Relaxed structures from a DFT study of interstitial B in GaAl7N8 (Cm)

They can include metastable forms and reference structures, such as a clean host or a free molecule. Learned potentials proposed many of the starting structures, and made any amorphous part.

A periodic cell (Al28BGa4N32, charge +1), relaxed in r2SCAN:
65
Lattice="-5.0094 -6.2314 -5.3961 5.0094 -6.2314 5.3961 -5.0098 -6.2314 5.3975" pbc="T T T"
Al -4.915 -7.919 -2.779
Al -2.419 -9.348 -1.785
N -4.432 -6.287 -1.831
Al -2.525 -6.268 -1.824
Al -2.466 -3.116 -1.774
N -4.274 -9.347 -1.744
Ga -9.989 -12.434 -0.018
N -6.889 -12.399 -0.029
Al -5.011 -12.399 -0.032
N -1.948 -12.432 -0.02
N -6.951 -9.348 0.035
Ga -4.98 -9.348 0.025
N -1.88 -9.347 0.03
Al -0.006 -9.348 0.041
Al -5.012 -6.297 -0.032
N -1.948 -6.263 -0.02
Al 0.101 -3.116 0.143
N -1.927 -3.117 0.194
Al -2.628 -4.789 0.832
Al -7.503 -10.902 0.946
Al -2.498 -10.884 0.913
N 0.63 -10.864 0.931
Al -2.498 -7.811 0.914
N 0.629 -7.833 0.931
N 0.726 -4.732 0.861
N 0.726 -1.5 0.863
N -4.386 -10.932 0.957
N -4.386 -7.763 0.958
B -1.393 -3.12 1.791
N -1.917 -14.194 2.597
N -1.917 -4.499 2.595
Al 0.097 -4.544 2.616
N -6.886 -14.018 2.682
Al -5.017 -14.013 2.687
Al -4.989 -10.909 2.74
N -1.888 -10.923 2.706
Al 0.019 -10.925 2.705
Al -4.988 -7.787 2.741
N -1.886 -7.772 2.707
Al 0.02 -7.771 2.705
N -6.898 -10.912 2.752
N -4.349 -12.495 3.539
N -4.349 -6.199 3.539
N -4.467 -15.579 3.611
Al -2.466 -12.489 3.583
Al -2.522 -9.348 3.601
N 0.654 -9.348 3.561
Al -2.466 -6.208 3.584
N 0.577 -6.177 3.565
Al 2.484 -6.196 3.572
Al -2.632 -15.579 3.727
N -4.431 -9.348 3.652
Ga -4.979 -12.494 5.379
N -1.88 -12.528 5.367
N -1.937 -9.347 5.382
Ga -0.015 -9.347 5.365
Al 2.384 -7.676 6.228
Al -2.494 -14.025 6.342
N 0.553 -10.965 6.282
Al -2.432 -10.94 6.266
Al -2.432 -7.756 6.267
N 0.555 -7.731 6.283
N -1.888 -14.014 8.148
N -1.877 -10.909 8.078
Al -0.007 -10.913 8.083

A periodic cell (Al28BGa4N32, charge -3), relaxed in r2SCAN:
65
Lattice="-5.0094 -6.2314 -5.3961 5.0094 -6.2314 5.3961 -5.0098 -6.2314 5.3975" pbc="T T T"
Al -4.938 -7.782 -2.727
N -4.276 -9.333 -1.878
Al -2.513 -6.21 -1.864
Al -2.291 -9.356 -1.797
Al -7.385 -9.34 -1.829
N -4.413 -6.238 -1.784
N -1.962 -6.225 -0.054
N -1.923 -3.088 -0.053
Al -5.05 -12.429 -0.011
N -1.977 -12.437 -0.004
Ga -4.915 -9.332 -0.04
N -6.803 -9.2 0.024
Al -5.017 -6.264 -0.011
N -2.023 -9.319 0.111
Al -0.119 -9.301 0.147
Al -7.694 -10.796 0.623
N 0.636 -4.625 0.829
N -4.403 -10.938 0.914
N -4.397 -7.745 0.917
Al -2.535 -7.73 0.949
Al -2.478 -4.653 0.861
N 0.619 -1.567 0.875
Al -2.524 -10.905 0.951
N 0.582 -7.761 1.017
N 0.447 -10.851 1.094
N -1.71 -4.637 2.524
N -6.973 -10.886 2.619
Al -5.105 -7.897 2.638
Al 0.116 -4.658 2.64
Al -4.951 -14.072 2.714
N -6.899 -13.984 2.662
N -1.806 -13.968 2.651
Al -5.079 -10.918 2.654
N -1.954 -7.705 2.74
N -1.955 -10.88 2.762
Al -0.069 -10.901 2.813
Al -0.064 -7.736 2.768
N -4.408 -12.431 3.522
Al 2.454 -9.366 3.547
N -4.566 -6.423 3.478
Al -2.522 -12.48 3.581
N -4.458 -9.387 3.561
Al -2.556 -9.287 3.59
N 0.562 -9.322 3.609
Al 2.482 -6.261 3.591
N 0.597 -6.206 3.617
Al -2.664 -5.968 3.603
B -4.442 -15.672 3.698
N -3.532 -16.828 4.238
Ga -5.017 -18.616 5.35
Ga -5.024 -12.476 5.356
N -1.915 -12.447 5.373
Al -5.022 -9.324 5.357
N -1.964 -9.324 5.393
N -1.919 -6.212 5.375
Ga -0.006 -9.334 5.465
Al -2.531 -13.994 6.286
N 0.625 -10.985 6.273
Al -2.516 -10.899 6.255
Al 2.507 -7.774 6.292
Al -2.498 -7.743 6.275
N 0.617 -7.706 6.285
N -1.988 -10.986 8.037
N -1.977 -14.05 8.08
Al -0.057 -11.012 8.065

A periodic cell (Al28BGa4N32, charge -3), relaxed in r2SCAN:
65
Lattice="-5.0094 -6.2314 -5.3961 5.0094 -6.2314 5.3961 -5.0098 -6.2314 5.3975" pbc="T T T"
Al -5.062 -7.817 -2.709
Al -2.701 -9.501 -2.039
Al -2.543 -6.279 -1.832
N -4.45 -6.219 -1.85
N -4.598 -9.251 -1.619
N -1.988 -9.377 -0.07
Al -0.083 -9.373 -0.05
N -1.975 -6.283 -0.067
N -2.064 -2.985 -0.102
Al -0.16 -2.986 -0.143
Al -5.072 -12.488 0.029
N -2.029 -12.442 0.001
Al -4.947 -6.21 -0.024
N -7.042 -9.363 0.071
Ga -5.108 -9.311 0.137
Al -2.522 -7.804 0.846
Al -7.573 -10.96 0.903
N -4.468 -10.948 0.948
Al -2.581 -10.885 0.869
N 0.555 -10.877 0.89
N 0.58 -7.918 0.895
N -4.406 -7.711 0.938
Al -2.133 -4.644 0.913
B 0.327 -4.571 0.857
N 0.489 -1.511 0.867
N 1.365 -3.834 1.75
N -6.978 -14.075 2.68
Al -5.087 -14.065 2.68
N -1.951 -14.024 2.686
N -6.949 -10.929 2.698
Al -5.042 -10.926 2.74
N -1.948 -10.911 2.66
Al -0.049 -10.904 2.659
N -1.911 -7.791 2.657
Al -0.025 -7.753 2.655
Al -5.038 -7.735 2.668
N -2.015 -4.672 2.85
Al -0.067 -4.604 2.804
N -4.417 -12.527 3.477
N -4.443 -9.289 3.485
N 0.582 -9.344 3.474
Al 2.446 -9.342 3.528
N -4.418 -15.561 3.596
Al -2.535 -15.556 3.645
Al -2.537 -12.465 3.582
Al -2.532 -9.348 3.554
N -4.361 -6.276 3.584
Al -2.504 -6.277 3.635
N 0.573 -6.233 3.639
Al 2.493 -6.228 3.583
N -1.86 -9.378 5.28
Ga -4.967 -12.486 5.395
N -1.867 -12.497 5.368
Ga 0.076 -9.37 5.352
N -1.96 -6.308 5.442
Ga 4.928 -6.193 5.361
Al -2.561 -14.014 6.293
Al -2.328 -10.915 6.326
N 0.726 -10.935 6.28
Al -2.64 -7.989 6.314
N 0.557 -7.769 6.317
Al 2.427 -7.759 6.298
N -1.933 -14.015 8.067
Al 0.176 -10.931 8.082
N -1.646 -11.047 8.164

A periodic cell (Al28BGa4N32, charge -2, atomic moments summing to 0.5 μB), relaxed in r2SCAN:
65
Lattice="-5.0094 -6.2314 -5.3961 5.0094 -6.2314 5.3961 -5.0098 -6.2314 5.3975" pbc="T T T"
Al -5.023 -7.718 -2.693
Al -2.486 -9.325 -2.146
N -4.388 -9.325 -1.915
N -4.407 -6.171 -1.801
Al -2.503 -6.155 -1.806
Al -2.4 -3.094 -1.772
Ga -4.978 -9.324 -0.064
N -1.921 -9.325 -0.149
N -6.879 -12.383 -0.011
N -6.928 -9.325 -0.038
Al -4.968 -6.179 0.003
N -1.964 -6.215 -0.045
N -1.763 -3.093 0.02
Al -2.5 -10.865 0.795
Al -2.501 -7.785 0.795
N -4.388 -10.902 0.887
Al -7.491 -10.841 0.878
N 0.639 -10.797 0.874
N 0.639 -7.855 0.874
N -4.388 -7.748 0.888
N 0.499 -4.859 0.944
Al -2.387 -4.646 0.897
N 0.499 -1.329 0.944
N -1.858 -10.898 2.559
N -1.859 -7.752 2.559
Al -4.943 -13.967 2.654
N -1.886 -13.992 2.723
N -6.814 -13.849 2.728
N -6.884 -10.868 2.671
Al -4.987 -10.874 2.683
Al 0.035 -10.848 2.666
Al -4.988 -7.776 2.684
Al 0.034 -7.803 2.666
N -1.886 -4.658 2.723
Al -0.014 -4.702 2.703
Al -2.511 -9.325 3.42
N -4.396 -15.556 3.547
N -4.335 -12.42 3.535
N 0.721 -9.325 3.532
N -4.334 -6.231 3.535
Al -2.495 -15.556 3.572
Al -2.452 -12.398 3.573
N -4.417 -9.325 3.561
Al -2.451 -6.252 3.574
Al 2.506 -6.264 3.59
N 0.602 -6.248 3.595
Ga -5.05 -18.574 5.33
Al -5.03 -15.557 5.326
Ga -5.05 -12.541 5.331
B -1.905 -9.326 5.312
N -1.87 -12.498 5.385
Ga 0.059 -9.326 5.423
Al 0.042 -6.239 5.4
N 3.046 -6.204 5.351
Al -4.685 -9.325 5.523
Al -2.482 -14.04 6.274
N 0.754 -10.953 6.321
Al 2.623 -7.773 6.294
N 0.754 -7.698 6.32
Al -2.588 -11.091 6.395
N -2.888 -9.326 6.43
Al -2.588 -7.56 6.394
N -1.876 -14.014 8.068
N -1.805 -11.032 8.124
Al 0.067 -10.914 8.051

A periodic cell (Al56BGa8N64, charge -2, atomic moments summing to 0.5 μB), relaxed in r2SCAN:
129
Lattice="-10.0192 -6.2314 0.0014 10.0192 -6.2314 -0.0014 -0.0004 -6.2314 10.7936" pbc="T T T"
Ga 0 -12.454 0
Al 0.012 -9.347 0
N -6.908 -6.238 0.01
Al -5.005 -6.243 0.012
N -1.948 -6.245 0.001
Ga 0.001 -6.24 0
N 3.111 -6.225 0.008
Al 5.015 -6.219 0.011
N 8.071 -6.218 0
Ga 5.006 -3.115 0.001
Al 7.532 -7.813 0.85
Al -2.506 -10.907 0.882
N 0.63 -10.867 0.921
Al 2.518 -10.903 0.899
Al -7.52 -7.793 0.906
N -4.4 -7.764 0.933
Al -2.506 -7.787 0.881
N 0.631 -7.827 0.921
Al 2.519 -7.791 0.899
N 5.633 -7.761 0.893
N -4.386 -4.701 0.894
Al -2.487 -4.651 0.851
Al 2.499 -4.67 0.905
N 5.619 -4.699 0.931
N 0.607 -4.632 0.905
N 0.607 -1.599 0.905
N -1.884 -10.929 2.62
N -1.884 -7.766 2.62
Al -5.016 -10.904 2.722
Al 0.002 -10.884 2.706
N 3.135 -10.907 2.684
N -6.916 -7.776 2.695
Al -5.016 -7.79 2.722
Al 0.002 -7.811 2.706
N 3.135 -7.788 2.685
Al 5.033 -7.793 2.669
N 8.128 -7.799 2.664
Al -4.986 -4.67 2.67
N -1.891 -4.663 2.665
Al 0.008 -4.667 2.69
N 3.103 -4.687 2.694
Al 0.009 -1.564 2.69
Al -2.545 -9.347 3.462
N 0.675 -9.347 3.549
N -4.369 -6.214 3.534
N 5.65 -6.248 3.533
Al -2.468 -12.45 3.581
N 0.584 -12.46 3.582
Al 2.483 -12.451 3.573
Al -7.438 -9.347 3.634
N -4.455 -9.347 3.592
Al 2.54 -9.347 3.589
N 5.619 -9.347 3.577
Al 7.527 -9.347 3.565
Al -2.468 -6.244 3.581
N 0.584 -6.234 3.582
Al 2.483 -6.244 3.573
N 0.659 -3.116 3.551
Ga 4.956 -12.359 5.343
B -1.938 -9.347 5.339
Ga 4.956 -6.335 5.343
N -1.884 -12.532 5.386
Al 0.029 -12.451 5.404
N 3.026 -12.434 5.357
Ga -9.983 -9.347 5.39
N -6.83 -9.347 5.423
N 3.137 -9.348 5.391
Al 5.031 -9.347 5.381
N 8.095 -9.347 5.362
N 3.026 -6.261 5.357
N -1.884 -6.162 5.386
Al 0.029 -6.243 5.404
Al -4.706 -9.347 5.548
Ga 0.015 -9.347 5.452
Al -2.484 -14.057 6.291
N 0.65 -13.992 6.313
Al 2.569 -14.026 6.287
Al -7.45 -10.9 6.288
Al 2.532 -10.9 6.304
Al 7.535 -10.869 6.289
N 5.645 -10.827 6.317
N 5.645 -7.867 6.317
Al 2.532 -7.794 6.304
N 0.65 -4.702 6.313
N -4.535 -11.118 6.355
Al -2.604 -11.115 6.407
N 0.696 -10.983 6.353
N 0.696 -7.711 6.353
N -4.535 -7.577 6.355
Al -2.604 -7.579 6.407
N -2.926 -9.347 6.457
Al -4.985 -14.031 8.095
N -1.881 -14.04 8.088
Al 0.03 -14.018 8.087
N 3.088 -14.014 8.117
Al 4.973 -13.972 8.107
Al -5.046 -10.954 8.108
N -1.836 -11.044 8.147
Al -9.99 -10.908 8.088
N -6.931 -10.912 8.118
Al 0.024 -10.933 8.09
N 3.143 -10.899 8.102
Al 5.034 -10.895 8.094
N 8.138 -10.887 8.087
Al 0.024 -7.762 8.09
N 3.143 -7.796 8.102
N -1.836 -7.65 8.146
Al -2.522 -9.347 8.68
N -4.424 -9.347 8.897
Al -2.471 -15.579 8.987
N 0.594 -15.579 8.995
Al 2.494 -15.579 8.988
Al -7.493 -12.471 8.999
N -4.41 -12.492 9.024
Al -2.501 -12.507 9.019
N 0.65 -12.478 8.974
Al 2.527 -12.455 8.998
N 5.609 -12.434 9.022
Al 7.518 -12.419 9.018
N 0.606 -9.347 8.971
Al 2.503 -9.348 8.98
N 5.654 -9.348 8.966
N 0.65 -6.217 8.974
Ga -4.989 -9.347 10.745
N -1.925 -9.348 10.695
Al -0.031 -9.347 10.75
N -1.899 -15.579 10.782
N 3.066 -15.579 10.783
N 3.053 -9.347 10.786

A periodic cell (Al28BGa4N32, charge -2, atomic moments summing to 0.5 μB), relaxed in r2SCAN:
65
Lattice="-5.0094 -6.2314 -5.3961 5.0094 -6.2314 5.3961 -5.0098 -6.2314 5.3975" pbc="T T T"
Al -5.03 -7.81 -2.657
N -4.388 -9.344 -1.795
N -4.44 -6.257 -1.783
Al -2.545 -6.189 -1.771
Al -2.478 -9.345 -1.721
Al -2.324 -3.109 -1.688
Ga -0.066 -6.089 -0.054
Ga -0.065 -0.136 -0.055
Ga -5.047 -9.345 0.026
N -2.016 -6.18 0.027
N -6.902 -12.473 0.053
N -7.002 -9.345 0.058
N -1.892 -9.347 0.083
N -1.756 -3.112 0.142
Al 0.059 -9.342 0.292
N 0.584 -11.12 0.794
N 0.586 -7.566 0.796
N -4.397 -10.936 0.911
Al -2.512 -10.917 0.922
N -4.393 -7.754 0.909
Al -2.509 -7.775 0.922
Al -7.577 -10.908 0.974
Al -2.538 -4.623 0.951
N 0.614 -4.63 0.987
N 0.614 -1.596 0.986
N 0.664 -9.347 2.316
Al -0.048 -11.013 2.6
Al -0.048 -7.673 2.599
N -6.849 -10.925 2.727
Al -4.975 -10.898 2.689
N -1.932 -10.932 2.719
Al -4.972 -7.788 2.687
N -1.934 -7.757 2.719
Al -0.023 -4.646 2.739
N -6.923 -14.005 2.786
Al -5.02 -14.019 2.814
N -1.919 -14.031 2.764
N -1.922 -4.655 2.764
N -4.381 -12.419 3.559
N -4.388 -9.342 3.613
Al -2.439 -9.345 3.647
N -4.378 -6.267 3.558
Al 2.461 -6.269 3.625
N 0.567 -6.195 3.612
N -4.449 -15.577 3.725
Al -2.561 -15.574 3.664
Al -2.503 -12.465 3.655
Al -2.5 -6.223 3.656
B 0.718 -9.329 3.775
N -1.892 -12.447 5.448
Al 0.004 -12.414 5.432
Al 0.004 -6.279 5.431
N 2.995 -6.278 5.423
Al -4.906 -9.345 5.46
N -2.102 -9.345 5.516
Ga -0.129 -9.347 5.474
Al 2.467 -7.834 6.348
Al -2.566 -14.012 6.368
Al -2.525 -10.929 6.386
N 0.583 -10.927 6.443
Al -2.523 -7.76 6.386
N 0.58 -7.767 6.445
N -1.835 -13.991 8.118
N -1.913 -10.916 8.182
Al -0.012 -10.9 8.208

A periodic cell (Al28BGa4N32, atomic moments summing to 0.6 μB), relaxed in r2SCAN:
65
Lattice="-5.0094 -6.2314 -5.3961 5.0094 -6.2314 5.3961 -5.0098 -6.2314 5.3975" pbc="T T T"
Al -4.961 -7.808 -2.742
N -4.372 -9.323 -1.845
Al -2.495 -9.335 -1.8
N -4.433 -6.23 -1.822
Al -2.49 -6.195 -1.784
Ga -5.068 -9.301 -0.058
N -7.014 -9.324 -0.029
N -1.93 -9.329 0.001
Al -0.028 -9.331 -0.003
Al -5.006 -6.229 -0.003
N -1.925 -3.138 -0.017
N -2.136 -6.239 0.09
Ga -0.202 -6.279 0.338
Al -7.564 -10.898 0.849
N -4.447 -10.867 0.828
Al -2.543 -10.894 0.9
N 0.58 -10.883 0.866
N -4.471 -7.762 0.925
Al -2.593 -7.822 0.937
Al -2.574 -4.645 0.932
N 0.609 -1.601 0.875
N 0.587 -7.885 1.024
N 0.581 -4.625 0.999
Al -5.016 -14.132 2.556
N -1.822 -14.09 2.649
N -6.996 -10.862 2.633
Al -5.103 -10.757 2.57
N -6.898 -13.994 2.689
N -1.849 -10.86 2.668
Al 0.035 -10.889 2.655
Al -5.049 -7.757 2.701
N -1.932 -7.796 2.714
N -1.928 -4.667 2.713
Al -0.026 -4.643 2.748
Al -0.034 -7.819 2.762
N -4.016 -12.519 2.861
Al -2.264 -12.487 3.5
N -4.436 -15.572 3.578
Al -2.528 -15.568 3.574
Al -2.536 -9.356 3.58
N 0.607 -9.369 3.562
N -4.434 -9.311 3.563
Al 2.482 -9.329 3.586
N -4.413 -6.221 3.552
Al -2.519 -6.232 3.592
N 0.558 -6.227 3.592
Al 2.457 -6.221 3.592
B -4.771 -12.263 3.926
Ga -0.066 -9.399 5.347
N -1.93 -12.467 5.362
Al -5.029 -9.387 5.375
N -2.011 -9.364 5.387
N -1.921 -6.227 5.387
Al -0.015 -6.226 5.387
N 3.009 -6.231 5.396
Ga 4.965 -6.245 5.379
N 0.581 -7.827 6.197
Al -2.542 -14.01 6.299
Al -2.544 -10.924 6.297
N 0.551 -10.93 6.328
Al -2.521 -7.78 6.275
Al 2.484 -7.809 6.279
N -1.93 -13.996 8.098
N -1.925 -10.903 8.098
Al -0.035 -10.914 8.101

A periodic cell (Al28BGa4N32, atomic moments summing to 0.5 μB), relaxed in r2SCAN:
65
Lattice="-5.0094 -6.2314 -5.3961 5.0094 -6.2314 5.3961 -5.0098 -6.2314 5.3975" pbc="T T T"
Al -4.992 -7.759 -2.74
Al -2.62 -9.386 -1.962
Al -7.369 -9.352 -1.872
N -4.493 -9.355 -1.928
Al -2.479 -6.252 -1.801
N -4.375 -6.243 -1.803
Al -2.454 -3.124 -1.793
N -2.617 -9.435 -0.068
Ga -9.975 -12.421 0.01
N -6.965 -9.358 -0.001
Ga -4.925 -9.357 -0.009
Al -4.966 -6.2 -0.013
N -1.936 -6.233 -0.002
N -1.862 -3.125 0.005
B -1.284 -9.251 0.076
Al -7.333 -10.978 0.947
Al -2.62 -11.042 0.939
Al -2.557 -7.724 0.939
Al -2.471 -4.67 0.895
N 0.65 -4.66 0.898
N 0.65 -1.591 0.897
N -4.5 -11.008 0.964
N 0.83 -10.961 0.983
N -4.46 -7.715 0.955
N 0.866 -7.734 0.988
N -6.881 -14.055 2.7
Al -4.951 -14.052 2.707
N -1.852 -13.995 2.666
N -1.866 -10.911 2.66
Al 0.062 -10.913 2.677
N -1.866 -7.795 2.696
Al 0.062 -7.802 2.669
N -1.856 -4.713 2.673
Al 0.014 -4.722 2.658
N -6.851 -10.925 2.758
Al -4.984 -10.931 2.762
Al -4.965 -7.781 2.753
N -4.236 -15.579 3.526
N -4.346 -12.494 3.573
Al -2.452 -12.474 3.592
N -4.362 -9.358 3.597
Al -2.467 -9.357 3.577
N 0.656 -9.357 3.551
N -4.346 -6.214 3.572
Al -2.457 -6.236 3.598
N 0.633 -6.24 3.596
Al 2.532 -6.239 3.592
Al -4.355 -15.581 5.425
Ga -4.971 -12.529 5.414
N -1.829 -12.433 5.363
Al -4.965 -9.358 5.395
N -1.923 -9.359 5.379
Ga 0.027 -9.358 5.388
N -1.849 -6.281 5.377
Al 0.022 -6.287 5.379
N 3.084 -6.244 5.394
Al -2.305 -13.963 6.34
Al -2.471 -10.924 6.269
N 0.653 -10.93 6.315
Al -2.473 -7.801 6.28
N 0.651 -7.779 6.311
Al 2.54 -7.813 6.286
N -1.869 -10.917 8.074
Al 0.055 -10.886 8.109
N -1.823 -14.025 8.153

A periodic cell (Al28BGa4N32, atomic moments summing to 0.5 μB), relaxed in r2SCAN:
65
Lattice="-5.0094 -6.2314 -5.3961 5.0094 -6.2314 5.3961 -5.0098 -6.2314 5.3975" pbc="T T T"
Al -5.015 -7.789 -2.681
Al -2.541 -9.462 -1.993
N -4.399 -9.361 -1.826
Al -7.489 -9.341 -1.783
N -4.433 -6.237 -1.776
Al -2.532 -6.247 -1.767
N -1.625 -10.127 -0.431
Ga -0.039 -12.461 0.043
N -6.949 -9.351 0.028
Ga -4.963 -9.31 0.046
Ga -0.042 -6.267 0.023
N -1.995 -6.142 0.031
N -1.915 -3.128 0.015
Al -0.014 -3.122 0.016
N -6.915 -12.458 0.06
B -1.938 -9.004 0.227
Al -2.564 -11.105 0.926
N -4.422 -10.951 0.942
N 0.575 -4.654 0.926
Al -2.528 -4.616 0.936
N 0.608 -1.603 0.943
Al -7.48 -10.911 0.958
N 0.664 -10.902 0.968
N 0.672 -7.81 0.952
N -4.542 -7.659 1
Al -2.685 -7.487 1.119
N -6.925 -14.056 2.729
Al -5.019 -14.032 2.723
N -1.897 -14.032 2.712
N -6.914 -10.923 2.747
Al -5.028 -10.908 2.735
N -1.916 -10.909 2.685
Al -0.003 -10.909 2.712
Al -0.013 -7.788 2.708
N -1.912 -4.669 2.728
Al -0.023 -4.693 2.711
Al -5.075 -7.768 2.779
N -1.923 -7.719 2.811
N -4.361 -15.569 3.576
N -4.412 -12.472 3.573
Al -2.516 -12.482 3.589
N 0.591 -9.351 3.575
Al 2.49 -9.362 3.622
N -4.435 -9.342 3.607
Al -2.535 -9.332 3.58
Al 2.478 -6.253 3.607
N -4.413 -6.211 3.608
N 0.577 -6.231 3.618
Al -2.517 -6.182 3.691
Al -4.833 -15.61 5.391
N -1.933 -12.465 5.357
Al -0.055 -12.408 5.404
N -1.994 -9.352 5.388
Ga -0.046 -9.346 5.407
N 3.024 -6.391 5.418
Al -0.016 -6.247 5.41
Al -2.555 -10.94 6.229
Al -2.459 -14.005 6.327
N 0.595 -10.913 6.337
Al 2.471 -7.87 6.334
Al -2.519 -7.79 6.31
N 0.58 -7.769 6.338
N -1.926 -11.002 7.963
N -1.934 -14.041 8.137
Al -0.029 -10.901 8.119

A periodic cell (Al28BGa4N32, charge +3), relaxed in HSE06:
65
Lattice="-5.0094 -6.2314 -5.3961 5.0094 -6.2314 5.3961 -5.0098 -6.2314 5.3975" pbc="T T T"
Al -5.109 -7.62 -2.592
N -4.335 -9.347 -2.116
Al -2.341 -9.346 -1.792
N -4.387 -6.18 -1.77
Al -2.479 -6.209 -1.804
Al -2.502 -3.115 -1.837
N -6.936 -9.346 -0.017
N -1.891 -9.347 0.011
N -1.92 -6.207 0.014
N -1.928 -3.114 -0.018
Ga -5.031 -9.347 0.077
Al -7.491 -10.917 0.904
N -4.375 -10.935 0.873
Al -2.478 -10.905 0.909
N 0.632 -10.897 0.929
N -4.375 -7.758 0.873
Al -2.478 -7.788 0.909
N 0.632 -7.796 0.929
Al -2.511 -4.666 0.91
N 0.663 -4.398 1.065
N 0.664 -1.835 1.065
B 0.775 -3.117 1.798
N -6.865 -14.002 2.722
Al -4.967 -14.014 2.719
N -1.927 -14.006 2.72
N -6.888 -10.902 2.688
Al -5 -10.909 2.663
N -1.886 -10.902 2.696
Al 0.006 -10.877 2.71
Al -5 -7.784 2.662
N -1.886 -7.791 2.697
Al 0.006 -7.816 2.71
N -1.928 -4.687 2.72
Al -0.101 -4.843 2.806
N -4.389 -9.346 3.528
N -4.414 -15.578 3.622
Al -2.525 -15.578 3.6
N -4.379 -12.425 3.581
Al -2.499 -12.426 3.609
Al -2.477 -9.346 3.583
N 0.633 -9.347 3.555
N -4.379 -6.268 3.581
Al -2.498 -6.267 3.609
N 0.622 -6.282 3.626
Al 2.53 -6.253 3.591
Al -5.109 -9.346 5.192
Ga -5.033 -18.617 5.353
Al -4.987 -15.578 5.418
Ga -5.032 -12.536 5.355
N -1.898 -12.454 5.4
Al 0.017 -12.436 5.412
N -1.915 -9.347 5.39
Ga 0.038 -9.346 5.389
Al 0.017 -6.257 5.413
N 3.089 -6.254 5.41
N -1.898 -6.239 5.401
Al -2.482 -14.007 6.301
Al -2.356 -10.904 6.313
N 0.619 -10.932 6.336
Al -2.357 -7.789 6.313
N 0.619 -7.761 6.337
Al 2.498 -7.795 6.307
N -1.879 -14.022 8.084
N -1.855 -10.922 8.118
Al 0.043 -10.91 8.115

A periodic cell (Al28BGa4N32, charge +2, net moment 1 μB), relaxed in HSE06:
65
Lattice="-5.0094 -6.2314 -5.3961 5.0094 -6.2314 5.3961 -5.0098 -6.2314 5.3975" pbc="T T T"
Al -5.113 -7.658 -2.613
N -4.359 -9.346 -2.045
Al -2.378 -9.346 -1.84
N -4.399 -6.196 -1.778
Al -2.483 -6.208 -1.8
Al -2.501 -3.115 -1.832
N -6.943 -9.346 -0.009
Ga -5.019 -9.347 0.023
N -1.897 -9.346 -0.015
Al 0.011 -9.347 0.012
N -1.926 -6.207 0.013
N -1.936 -3.115 -0.012
Al -7.491 -10.923 0.903
N -4.377 -10.931 0.875
Al -2.478 -10.9 0.893
N 0.63 -10.9 0.921
N -4.378 -7.762 0.875
Al -2.478 -7.793 0.893
N 0.629 -7.794 0.921
Al -2.509 -4.669 0.914
N 0.647 -4.452 1.037
N 0.647 -1.778 1.036
B 1.001 -3.115 1.804
N -6.847 -13.976 2.737
Al -4.965 -14.006 2.724
N -1.937 -14.006 2.724
N -6.894 -10.899 2.692
Al -5.003 -10.902 2.665
N -1.891 -10.901 2.686
Al 0.004 -10.886 2.701
Al -5.003 -7.791 2.665
N -1.891 -7.792 2.686
Al 0.003 -7.807 2.701
N -1.937 -4.687 2.724
Al -0.104 -4.804 2.783
N 0.633 -9.347 3.547
N -4.41 -15.578 3.618
Al -2.526 -15.578 3.608
N -4.376 -12.418 3.585
Al -2.495 -12.421 3.617
N -4.4 -9.347 3.553
Al -2.484 -9.346 3.574
N -4.376 -6.275 3.585
Al -2.495 -6.272 3.617
N 0.61 -6.266 3.618
Al 2.526 -6.254 3.595
Al -5.11 -9.346 5.244
Ga -5.019 -18.671 5.383
Ga -5.018 -12.485 5.382
N -1.904 -12.437 5.411
Al 0.005 -12.439 5.412
N -1.893 -9.346 5.353
Ga 0.042 -9.346 5.39
N -1.905 -6.255 5.41
Al 0.004 -6.253 5.412
N 3.083 -6.255 5.408
Al -2.482 -14.001 6.299
Al -2.389 -10.864 6.335
N 0.625 -10.937 6.335
Al -2.389 -7.829 6.334
N 0.625 -7.756 6.335
Al 2.501 -7.792 6.31
N -1.885 -14.026 8.087
N -1.838 -10.947 8.133
Al 0.044 -10.918 8.121

A periodic cell (Al28BGa4N32, charge +1), relaxed in HSE06:
65
Lattice="-5.0094 -6.2314 -5.3961 5.0094 -6.2314 5.3961 -5.0098 -6.2314 5.3975" pbc="T T T"
Al -5.124 -7.688 -2.613
N -4.413 -9.359 -1.997
Al -2.409 -9.36 -1.928
N -4.407 -6.213 -1.774
Al -2.481 -6.216 -1.788
Al -2.495 -3.127 -1.828
N -6.945 -9.36 0.008
Ga -5.012 -9.358 0.009
N -1.911 -9.36 -0.045
Al -0.005 -9.36 0.002
N -1.928 -6.214 0.021
Ga 0.001 -6.241 0.007
N -1.947 -3.128 -0.003
Ga 0.001 -0.015 0.006
Al -7.494 -10.947 0.909
N -4.386 -10.947 0.883
Al -2.483 -10.908 0.875
N 0.625 -10.909 0.921
N -4.383 -7.77 0.885
Al -2.481 -7.81 0.876
N 0.627 -7.81 0.919
Al -2.507 -4.685 0.928
N 0.601 -4.497 1.028
N 0.601 -1.759 1.03
B 1.121 -3.125 1.822
Al -4.95 -14.005 2.739
N -1.951 -14.012 2.743
N -6.894 -10.907 2.7
Al -5.001 -10.913 2.675
N -1.892 -10.911 2.671
Al 0.002 -10.901 2.7
Al -5 -7.806 2.676
N -1.89 -7.807 2.671
Al 0.005 -7.818 2.698
N -1.95 -4.707 2.743
N -6.807 -13.948 2.768
Al -0.113 -4.798 2.782
N 0.644 -9.359 3.538
N -4.4 -15.59 3.619
Al -2.523 -15.591 3.625
N -4.364 -12.419 3.6
Al -2.488 -12.415 3.639
N -4.402 -9.36 3.573
Al -2.479 -9.359 3.564
N -4.363 -6.3 3.6
Al -2.488 -6.303 3.638
N 0.602 -6.273 3.622
Al 2.529 -6.272 3.609
Al -5.115 -9.359 5.279
N -1.856 -9.359 5.306
N -1.916 -12.422 5.437
Al -0.013 -12.444 5.424
Ga 0.054 -9.361 5.385
N -1.915 -6.296 5.437
Al -0.011 -6.276 5.423
N 3.081 -6.272 5.418
Al -2.482 -14.004 6.305
N 0.633 -10.949 6.343
N 0.633 -7.772 6.342
Al 2.503 -7.802 6.323
Al -2.42 -10.796 6.389
Al -2.419 -7.922 6.388
N -1.883 -14.042 8.096
Al 0.06 -10.944 8.136
N -1.798 -11.003 8.165
